Relaxed structures: F-43m GaP(100) on Fm-3m LaN(100)

2 cells of GaP(100) on 2 of LaN(100), with [001] along [001]; the film is strained by −2.7% and −2.7% in the plane and +2.5% along its normal. The learned potential PET-MAD placed the film on the substrate, for up to three pairs of terminations. DFT then relaxed up to 6 Å on each side of the interface, with the rest of the substrate held and the rest of the film rigid, and the same atoms of each slab alone.

The interface (14 Ga, 18 La, 18 N and 14 P atoms), relaxed in r2SCAN+rVV10:
64
Lattice="3.7406 3.7406 0 -3.7406 3.7406 0 0 0 53.76" pbc="T T F"
La 0.002 0.002 6.568
La 0.002 3.743 6.568
N -1.877 5.598 6.662
N 1.864 5.598 6.662
N -0.004 3.743 9.014
N 3.737 3.743 9.014
La -1.867 1.871 9.095
La -1.867 5.611 9.095
La 0 0 11.689
N -1.87 1.87 11.689
N 1.87 1.87 11.689
La 0 3.741 11.689
N 0 0 14.334
La -1.87 1.87 14.334
La 1.87 1.87 14.334
N 0 3.741 14.334
La 0 0 16.979
N -1.87 1.87 16.979
N 1.87 1.87 16.979
La 0 3.741 16.979
N 0 0 19.624
La -1.87 1.87 19.624
La 1.87 1.87 19.624
N 0 3.741 19.624
La 0 0 22.269
N -1.87 1.87 22.269
N 1.87 1.87 22.269
La 0 3.741 22.269
La -1.865 1.87 24.923
La -1.838 5.611 24.906
N 0.055 3.853 24.967
N 0.054 7.369 24.967
N 1.434 1.87 27.206
N 1.846 5.611 27.546
La 0.075 3.707 27.555
La -3.666 3.773 27.555
Ga -1.772 1.87 29.481
P 2.098 3.504 30.29
P -1.643 3.978 30.29
Ga 0.221 3.724 31.733
Ga -3.52 3.757 31.733
P 0.219 1.87 33.138
P 0.243 5.611 33.112
Ga -1.646 1.87 34.522
Ga -1.632 5.611 34.505
P -1.64 3.74 35.904
P 2.101 3.74 35.904
Ga -3.51 3.74 37.296
Ga 0.23 3.741 37.296
P 0.23 1.87 38.688
P 0.23 5.611 38.688
Ga -1.64 1.87 40.08
Ga -1.64 5.611 40.08
P -1.64 3.74 41.472
P 2.101 3.74 41.472
Ga -3.511 3.743 42.867
Ga 0.232 3.746 42.855
P 0.23 1.883 44.241
P 0.229 5.605 44.245
Ga -1.639 1.873 45.655
Ga -1.64 5.616 45.657
P -1.931 3.743 47.128
P 2.394 3.746 47.133
Ga 0.231 3.741 47.3

The strained slab of F-43m GaP(100) alone (14 Ga and 14 P atoms), relaxed in r2SCAN+rVV10:
28
Lattice="3.7406 3.7406 0 -3.7406 3.7406 0 0 0 30.24" pbc="T T F"
Ga -1.646 1.871 6.451
P 2.095 3.447 6.671
P -1.645 4.035 6.67
Ga -3.515 3.74 8.147
Ga 0.225 3.74 8.146
P 0.22 1.87 9.554
P 0.23 5.611 9.554
Ga -1.646 1.871 10.946
Ga -1.646 5.611 10.939
P -1.646 3.741 12.333
P 2.095 3.741 12.333
Ga -3.516 3.741 13.725
Ga 0.224 3.741 13.725
P 0.224 1.871 15.117
P 0.224 5.611 15.117
Ga -1.646 1.871 16.508
Ga -1.646 5.611 16.508
P -1.646 3.741 17.9
P 2.095 3.741 17.9
Ga -3.517 3.743 19.296
Ga 0.227 3.746 19.283
P 0.224 1.883 20.669
P 0.223 5.605 20.674
Ga -1.645 1.873 22.084
Ga -1.646 5.616 22.086
P -1.937 3.744 23.557
P 2.389 3.746 23.562
Ga 0.226 3.741 23.729

The interface (14 Ga, 18 La, 18 N and 14 P atoms), relaxed in r2SCAN+rVV10:
64
Lattice="3.7406 3.7406 0 -3.7406 3.7406 0 0 0 56" pbc="T T F"
La 0.002 0.002 7.192
La 0.002 3.743 7.192
N -1.877 5.598 7.285
N 1.864 5.598 7.285
N -0.004 3.743 9.637
N 3.737 3.743 9.637
La -1.867 1.871 9.718
La -1.867 5.611 9.718
La 0 0 12.313
N -1.87 1.87 12.313
N 1.87 1.87 12.313
La 0 3.741 12.313
N 0 0 14.958
La -1.87 1.87 14.958
La 1.87 1.87 14.958
N 0 3.741 14.958
La 0 0 17.603
N -1.87 1.87 17.603
N 1.87 1.87 17.603
La 0 3.741 17.603
N 0 0 20.248
La -1.87 1.87 20.248
La 1.87 1.87 20.248
N 0 3.741 20.248
La 0 0 22.893
N -1.87 1.87 22.893
N 1.87 1.87 22.893
La 0 3.741 22.893
La 1.857 1.869 25.53
La 1.85 5.61 25.48
N 0.036 0.065 25.558
N 0.033 3.678 25.558
N 1.823 5.61 27.822
La -0.045 0.044 28.165
La -0.045 3.695 28.165
N -1.588 5.61 28.257
P 1.564 5.611 29.534
Ga -1.678 5.609 30.32
Ga -0.325 1.868 30.939
P 2.949 3.574 31.909
P -0.792 3.904 31.909
Ga -2.646 3.673 33.305
Ga 1.094 3.805 33.305
P 1.062 1.868 34.667
P 1.107 5.609 34.746
Ga -0.782 1.868 36.092
Ga -0.782 5.609 36.092
P -0.782 3.739 37.484
P 2.958 3.739 37.484
Ga -2.653 3.739 38.876
Ga 1.088 3.739 38.876
P 1.088 1.868 40.268
P 1.088 5.609 40.268
Ga -0.782 1.868 41.66
Ga -0.782 5.609 41.66
P 2.956 3.738 43.03
P -0.788 3.738 43.056
Ga -2.679 3.742 44.436
Ga 1.109 3.742 44.429
P 1.082 1.874 45.844
P 1.089 5.609 45.84
Ga -0.785 2.299 47.179
Ga -0.782 5.177 47.169
P -0.822 3.743 48.88

The strained slab of F-43m GaP(100) alone (14 Ga and 14 P atoms), relaxed in r2SCAN+rVV10:
28
Lattice="3.7406 3.7406 0 -3.7406 3.7406 0 0 0 33.6" pbc="T T F"
P 1.105 5.594 6.793
Ga -1.214 1.871 8.501
Ga -0.319 5.612 8.5
P -0.769 3.742 9.834
P 2.976 3.741 9.834
Ga 1.104 3.725 11.241
Ga -2.637 3.756 11.244
P 1.103 1.872 12.637
P 1.103 5.61 12.625
Ga -0.768 1.872 14.019
Ga -0.768 5.612 14.019
P -0.768 3.742 15.411
P 2.973 3.742 15.411
Ga -2.638 3.742 16.803
Ga 1.103 3.742 16.803
P 1.103 1.872 18.195
P 1.103 5.613 18.195
Ga -0.768 1.872 19.587
Ga -0.768 5.612 19.587
P -0.773 3.742 20.983
P 2.971 3.742 20.957
Ga -2.664 3.745 22.363
Ga 1.123 3.746 22.357
P 1.097 1.877 23.771
P 1.103 5.612 23.768
Ga -0.771 2.302 25.106
Ga -0.767 5.181 25.096
P -0.807 3.746 26.808
